Relaxed structures from a DFT study of OH adsorbed on α-cristobalite SiO2(101) with 4.9 Si-CH3 per nm²

They can include metastable forms and reference structures, such as a clean host or a free molecule. Learned potentials proposed many of the starting structures, and made any amorphous part.

A slab (C8H33O57Si32, net moment 1 μB), relaxed in r2SCAN+rVV10 with the first 40 atoms held:
130
Lattice="12.8567 0 0 -2.0524 12.6918 0 0 0 26" pbc="T T F"
H 7.08 2.814 5
H 3.353 5.987 5
H -0.375 9.16 5
H 8.755 12.333 5
H 1.73 0.184 5.474
H 10.859 3.357 5.474
H 7.132 6.53 5.474
H 3.405 9.703 5.474
O 5.86 1.102 6.332
O 2.133 4.275 6.332
O 11.262 7.448 6.332
O 7.535 10.621 6.332
Si 6.589 2.542 6.355
Si 2.862 5.715 6.355
Si -0.866 8.888 6.355
Si 8.264 12.061 6.355
Si 2.254 0.294 6.843
O 9.267 0.518 6.773
Si 11.383 3.467 6.843
O 5.539 3.691 6.773
Si 7.656 6.64 6.843
O 1.812 6.864 6.773
Si 3.929 9.813 6.843
O 10.941 10.037 6.773
O 0 2.816 6.898
O 9.129 5.989 6.898
O 5.402 9.162 6.898
O 1.675 12.335 6.898
Si 5.232 0.017 7.345
O 2.383 1.84 7.29
Si 1.505 3.19 7.345
O 11.512 5.013 7.29
Si 10.634 6.363 7.345
O 7.785 8.186 7.29
Si 6.907 9.536 7.345
O 4.058 11.358 7.29
O 7.806 2.577 7.414
O 4.078 5.75 7.414
O 0.351 8.923 7.414
O 9.48 12.096 7.414
Si 9.104 1.72 7.843
Si 5.376 4.893 7.84
Si 1.648 8.066 7.842
Si 10.778 11.239 7.841
O 10.409 2.672 7.865
O 6.68 5.846 7.866
O 2.954 9.017 7.865
O -0.774 12.192 7.865
O 5.273 0.635 8.841
O 1.546 3.805 8.841
O 10.678 6.992 8.836
O 6.95 10.145 8.843
O 8.891 1.131 9.327
O 5.175 4.291 9.324
O 1.433 7.467 9.322
O 10.566 10.641 9.322
Si 4.742 0.351 10.337
Si 1.023 3.534 10.343
O 9.394 5.274 10.32
Si 10.142 6.705 10.33
Si 6.416 9.879 10.341
O 0.281 2.103 10.383
O 5.66 8.453 10.377
O 1.95 11.612 10.358
O 11.003 0.598 10.825
Si 9.54 1.281 10.798
O 3.699 1.505 10.769
Si 5.824 4.444 10.791
O -0.013 4.691 10.773
O 3.544 6.932 10.821
Si 2.081 7.614 10.793
O 9.104 7.858 10.776
O -0.175 10.111 10.821
Si -1.641 10.787 10.792
O 5.389 11.053 10.752
O 7.29 3.771 10.856
O 9.7 2.83 11.236
O 5.95 5.99 11.24
O 2.238 9.163 11.232
O -1.493 12.337 11.234
Si 1.314 10.495 11.349
O 5.959 0.398 11.407
Si 12.492 0.978 11.359
O 2.255 3.582 11.397
Si 8.792 4.174 11.353
O 11.353 6.728 11.406
Si 5.027 7.326 11.357
O 7.631 9.911 11.411
O 8.562 0.532 11.843
O 4.884 3.637 11.838
O 1.111 6.865 11.841
O 10.249 10.029 11.836
Si 3.544 2.706 11.852
Si -0.186 5.89 11.857
Si 8.946 9.062 11.858
Si 5.222 12.233 11.858
H 6.441 2.423 12.792
C 12.402 1.546 13.111
C 8.772 4.821 13.079
C 4.942 7.884 13.112
C 1.234 11.079 13.097
H 11.569 2.241 13.228
H 7.875 5.426 13.229
H 4.106 8.575 13.239
H 0.412 11.788 13.208
H 9.636 5.451 13.293
H 0.452 2.053 13.441
H 5.848 8.396 13.438
H 2.149 11.576 13.42
C 3.358 2.088 13.575
O 6.881 2.197 13.635
C -0.361 5.258 13.577
C 8.767 8.451 13.584
H 4.253 10.828 13.636
C 5.052 11.566 13.561
H 2.546 1.369 13.669
H 11.689 4.533 13.674
H 7.971 7.714 13.687
H 12.223 0.697 13.776
H 8.739 4.001 13.797
H 4.775 7.031 13.773
H 1.045 10.239 13.769
H 4.281 1.6 13.898
H 0.568 4.772 13.885
H 9.699 7.984 13.911
H 5.985 11.08 13.855
H 3.162 2.916 14.26
H -0.554 6.078 14.271
H 8.556 9.282 14.26
H 4.85 12.374 14.266

A slab (C8H33O57Si32, net moment 1 μB), relaxed in r2SCAN+rVV10 with the first 40 atoms held:
130
Lattice="12.8567 0 0 -2.0524 12.6918 0 0 0 26" pbc="T T F"
H 7.08 2.814 5
H 3.353 5.987 5
H -0.375 9.16 5
H 8.755 12.333 5
H 1.73 0.184 5.474
H 10.859 3.357 5.474
H 7.132 6.53 5.474
H 3.405 9.703 5.474
O 5.86 1.102 6.332
O 2.133 4.275 6.332
O 11.262 7.448 6.332
O 7.535 10.621 6.332
Si 6.589 2.542 6.355
Si 2.862 5.715 6.355
Si -0.866 8.888 6.355
Si 8.264 12.061 6.355
Si 2.254 0.294 6.843
O 9.267 0.518 6.773
Si 11.383 3.467 6.843
O 5.539 3.691 6.773
Si 7.656 6.64 6.843
O 1.812 6.864 6.773
Si 3.929 9.813 6.843
O 10.941 10.037 6.773
O 0 2.816 6.898
O 9.129 5.989 6.898
O 5.402 9.162 6.898
O 1.675 12.335 6.898
Si 5.232 0.017 7.345
O 2.383 1.84 7.29
Si 1.505 3.19 7.345
O 11.512 5.013 7.29
Si 10.634 6.363 7.345
O 7.785 8.186 7.29
Si 6.907 9.536 7.345
O 4.058 11.358 7.29
O 7.806 2.577 7.414
O 4.078 5.75 7.414
O 0.351 8.923 7.414
O 9.48 12.096 7.414
Si 5.377 4.893 7.839
Si 1.647 8.065 7.842
Si 10.778 11.239 7.844
Si 9.101 1.717 7.861
O 10.41 2.663 7.854
O 6.681 5.843 7.864
O 2.955 9.015 7.866
O -0.771 12.189 7.865
O 5.253 0.626 8.847
O 1.552 3.803 8.843
O 10.732 7.034 8.814
O 6.92 10.114 8.861
O 8.86 1.14 9.345
O 5.17 4.285 9.32
O 1.431 7.462 9.322
O 10.56 10.66 9.332
O 9.339 5.365 10.207
O 5.827 8.124 10.221
Si 4.745 0.216 10.319
O 0.281 2.062 10.34
Si 1.051 3.476 10.341
Si 10.174 6.736 10.294
Si 6.384 9.634 10.303
O 1.959 11.476 10.267
O 7.351 3.717 10.745
O 9.173 7.909 10.748
Si 5.852 4.319 10.78
O 0.025 4.614 10.836
O 3.549 6.894 10.796
Si 2.081 7.567 10.795
O 5.126 10.544 10.795
Si -1.684 10.814 10.818
O 3.693 1.294 10.884
Si 9.466 1.288 10.858
O 9.87 2.915 10.91
O -0.232 10.098 10.873
O 10.959 0.643 11.007
Si 8.875 4.161 11.182
O 6.028 0.179 11.333
Si 5.058 7.197 11.317
O 2.189 9.103 11.286
Si 1.285 10.449 11.335
O -1.52 12.355 11.269
Si 12.483 1.014 11.396
O 2.315 3.466 11.364
O 5.899 5.813 11.382
O 11.365 6.664 11.388
O 7.537 9.779 11.43
O 6.651 12.478 11.431
O 4.969 3.407 11.777
O 1.131 6.795 11.841
Si 5.17 11.843 11.76
H 7.434 1.79 11.881
Si 3.577 2.578 11.869
Si -0.177 5.839 11.875
Si 8.928 9.054 11.866
O 10.164 10.1 11.858
O 8.33 1.626 12.237
C 8.837 4.714 12.949
C 4.98 7.941 13.002
H 4.245 8.746 13.016
C 1.254 11.146 13.043
C 12.512 1.66 13.127
H 7.925 5.288 13.129
H 0.455 11.886 13.113
H 9.683 5.354 13.201
H 11.651 2.316 13.273
H 5.935 8.343 13.34
H 2.186 11.634 13.328
H 0.551 2.233 13.364
C 3.381 2.092 13.635
H 8.838 3.861 13.63
C -0.369 5.286 13.621
C 8.798 8.384 13.576
C 5.076 11.473 13.559
H 4.659 7.18 13.718
H 8.046 7.599 13.659
H 12.429 0.839 13.842
H 2.544 1.415 13.798
H 11.691 4.556 13.751
H 1.047 10.356 13.77
H 4.194 10.895 13.831
H 9.758 7.962 13.88
H 5.959 10.905 13.857
H 4.289 1.593 13.982
H 0.563 4.833 13.966
H 5.066 12.405 14.128
H 3.23 2.977 14.257
H -0.581 6.142 14.266
H 8.545 9.179 14.282

A slab (C8H33O57Si32, net moment 1 μB), relaxed in r2SCAN+rVV10 with the first 40 atoms held:
130
Lattice="12.8567 0 0 -2.0524 12.6918 0 0 0 26" pbc="T T F"
H 7.08 2.814 5
H 3.353 5.987 5
H -0.375 9.16 5
H 8.755 12.333 5
H 1.73 0.184 5.474
H 10.859 3.357 5.474
H 7.132 6.53 5.474
H 3.405 9.703 5.474
O 5.86 1.102 6.332
O 2.133 4.275 6.332
O 11.262 7.448 6.332
O 7.535 10.621 6.332
Si 6.589 2.542 6.355
Si 2.862 5.715 6.355
Si -0.866 8.888 6.355
Si 8.264 12.061 6.355
Si 2.254 0.294 6.843
O 9.267 0.518 6.773
Si 11.383 3.467 6.843
O 5.539 3.691 6.773
Si 7.656 6.64 6.843
O 1.812 6.864 6.773
Si 3.929 9.813 6.843
O 10.941 10.037 6.773
O 0 2.816 6.898
O 9.129 5.989 6.898
O 5.402 9.162 6.898
O 1.675 12.335 6.898
Si 5.232 0.017 7.345
O 2.383 1.84 7.29
Si 1.505 3.19 7.345
O 11.512 5.013 7.29
Si 10.634 6.363 7.345
O 7.785 8.186 7.29
Si 6.907 9.536 7.345
O 4.058 11.358 7.29
O 7.806 2.577 7.414
O 4.078 5.75 7.414
O 0.351 8.923 7.414
O 9.48 12.096 7.414
Si 9.103 1.719 7.844
Si 5.375 4.893 7.84
Si 1.65 8.066 7.841
Si 10.776 11.238 7.843
O 10.408 2.672 7.865
O 6.68 5.845 7.867
O 2.954 9.019 7.865
O -0.774 12.191 7.865
O 5.277 0.631 8.842
O 1.545 3.8 8.844
O 10.667 6.98 8.843
O 6.963 10.175 8.825
O 8.887 1.128 9.327
O 5.154 4.299 9.322
O 1.457 7.464 9.325
O 10.56 10.64 9.324
Si 4.735 0.363 10.338
Si 1.011 3.534 10.343
Si 10.14 6.711 10.345
O 5.695 8.456 10.312
Si 6.423 9.9 10.317
O 0.259 2.107 10.38
O 9.405 5.274 10.373
O 1.91 11.639 10.359
O 5.371 11.051 10.718
O 10.991 0.596 10.836
Si 9.523 1.267 10.804
O 3.711 1.54 10.753
O 7.271 3.775 10.818
Si 5.807 4.449 10.789
O -0.02 4.703 10.763
Si 2.093 7.636 10.798
O 9.097 7.862 10.783
O -0.189 10.11 10.828
Si -1.655 10.785 10.798
O 3.564 6.967 10.865
O 5.957 6 11.226
O 2.231 9.186 11.222
O -1.506 12.337 11.236
O 9.672 2.816 11.253
Si 5.073 7.354 11.304
Si 1.298 10.51 11.349
O 5.938 0.38 11.422
Si 12.482 0.978 11.359
O 2.226 3.577 11.416
Si 8.758 4.157 11.355
O 11.364 6.752 11.407
O 7.638 9.946 11.379
O 8.55 0.506 11.843
O 4.841 3.702 11.845
Si -0.181 5.902 11.848
O 1.129 6.865 11.841
O 10.242 10.023 11.847
Si 5.205 12.213 11.844
Si 3.543 2.724 11.851
Si 8.924 9.074 11.857
O 5.14 7.989 12.803
C 12.404 1.549 13.112
C 8.659 4.749 13.099
C 1.223 11.074 13.104
H 11.582 2.258 13.23
H 7.912 5.543 13.175
H 0.398 11.777 13.231
H 0.464 2.042 13.438
H 2.93 5.796 13.404
H 2.141 11.567 13.427
H 9.606 5.151 13.462
H 4.707 7.466 13.492
H 4.291 10.687 13.532
C 5.031 11.489 13.525
H 2.579 1.32 13.635
C 3.365 2.071 13.563
C -0.349 5.264 13.568
C 8.663 8.469 13.573
H 11.698 4.541 13.663
H 7.718 7.929 13.653
H 12.214 0.704 13.778
H 8.357 3.934 13.76
H 1.043 10.222 13.763
H 5.984 11.05 13.828
H 4.302 1.608 13.88
H 0.576 4.768 13.871
H 9.475 7.81 13.887
H 4.484 5.171 14.232
H 3.132 2.877 14.263
C 3.571 5.748 14.274
H -0.536 6.082 14.267
H 8.626 9.313 14.264
H 4.749 12.24 14.266
H 3.241 6.174 15.21

A slab (C8H33O57Si32, net moment 1 μB), relaxed in r2SCAN+rVV10 with the first 40 atoms held:
130
Lattice="12.8567 0 0 -2.0524 12.6918 0 0 0 26" pbc="T T F"
H 7.08 2.814 5
H 3.353 5.987 5
H -0.375 9.16 5
H 8.755 12.333 5
H 1.73 0.184 5.474
H 10.859 3.357 5.474
H 7.132 6.53 5.474
H 3.405 9.703 5.474
O 5.86 1.102 6.332
O 2.133 4.275 6.332
O 11.262 7.448 6.332
O 7.535 10.621 6.332
Si 6.589 2.542 6.355
Si 2.862 5.715 6.355
Si -0.866 8.888 6.355
Si 8.264 12.061 6.355
Si 2.254 0.294 6.843
O 9.267 0.518 6.773
Si 11.383 3.467 6.843
O 5.539 3.691 6.773
Si 7.656 6.64 6.843
O 1.812 6.864 6.773
Si 3.929 9.813 6.843
O 10.941 10.037 6.773
O 0 2.816 6.898
O 9.129 5.989 6.898
O 5.402 9.162 6.898
O 1.675 12.335 6.898
Si 5.232 0.017 7.345
O 2.383 1.84 7.29
Si 1.505 3.19 7.345
O 11.512 5.013 7.29
Si 10.634 6.363 7.345
O 7.785 8.186 7.29
Si 6.907 9.536 7.345
O 4.058 11.358 7.29
O 7.806 2.577 7.414
O 4.078 5.75 7.414
O 0.351 8.923 7.414
O 9.48 12.096 7.414
Si 9.103 1.719 7.842
Si 5.376 4.893 7.843
Si 1.649 8.066 7.84
Si 10.777 11.239 7.842
O 10.408 2.673 7.865
O 6.681 5.845 7.864
O 2.953 9.019 7.866
O -0.774 12.19 7.865
O 5.275 0.625 8.843
O 1.547 3.808 8.841
O 10.674 6.978 8.841
O 6.951 10.166 8.836
O 8.892 1.121 9.322
O 5.164 4.303 9.327
O 1.447 7.465 9.324
O 10.562 10.64 9.322
Si 4.742 0.358 10.342
Si 1.014 3.52 10.335
Si 10.153 6.705 10.343
O 5.671 8.445 10.32
Si 6.416 9.877 10.33
O 0.275 2.088 10.35
O 9.41 5.275 10.383
O 1.935 11.622 10.377
O 11.006 0.591 10.822
Si 9.541 1.267 10.793
O 3.713 1.53 10.754
O 7.275 3.769 10.826
Si 5.812 4.452 10.799
O -0.032 4.671 10.77
Si 2.098 7.615 10.791
O 9.117 7.862 10.776
O -0.183 10.104 10.819
Si -1.647 10.786 10.792
O 5.377 11.029 10.777
O 3.565 6.946 10.853
O 9.688 2.817 11.235
O 5.973 6.002 11.237
O 2.22 9.159 11.244
O -1.489 12.335 11.233
Si 12.496 0.976 11.347
O 5.957 0.391 11.411
O 2.228 3.564 11.409
Si 8.765 4.15 11.359
O 11.386 6.754 11.395
Si 5.066 7.347 11.353
O 7.627 9.902 11.405
Si 1.3 10.497 11.357
O 8.574 0.508 11.836
O 4.832 3.704 11.841
O 1.161 6.801 11.835
O 10.242 10.036 11.841
Si 3.546 2.712 11.859
Si -0.184 5.874 11.851
Si 8.944 9.062 11.858
Si 5.218 12.234 11.858
H 2.697 5.608 12.786
C 12.421 1.567 13.092
C 8.674 4.719 13.111
C 5.045 7.996 13.078
C 1.212 11.058 13.111
H 11.597 2.273 13.203
H 7.839 5.414 13.226
H 4.147 8.599 13.227
H 0.382 11.757 13.234
H 5.908 8.629 13.289
H 0.48 2.068 13.409
H 9.58 5.229 13.44
H 2.122 11.561 13.441
H 2.577 1.309 13.64
C 3.378 2.044 13.562
C -0.369 5.261 13.575
O 3.164 5.363 13.609
C 8.769 8.433 13.579
C 5.041 11.623 13.585
H 11.672 4.545 13.672
H 7.96 7.71 13.678
H 4.246 10.886 13.69
H 12.238 0.729 13.769
H 8.496 3.872 13.777
H 5.016 7.178 13.798
H 1.033 10.207 13.772
H 4.311 1.555 13.853
H 0.552 4.769 13.898
H 9.697 7.945 13.886
H 5.973 11.158 13.912
H 3.182 2.853 14.267
H -0.56 6.092 14.258
H 8.58 9.255 14.272
H 4.829 12.455 14.261
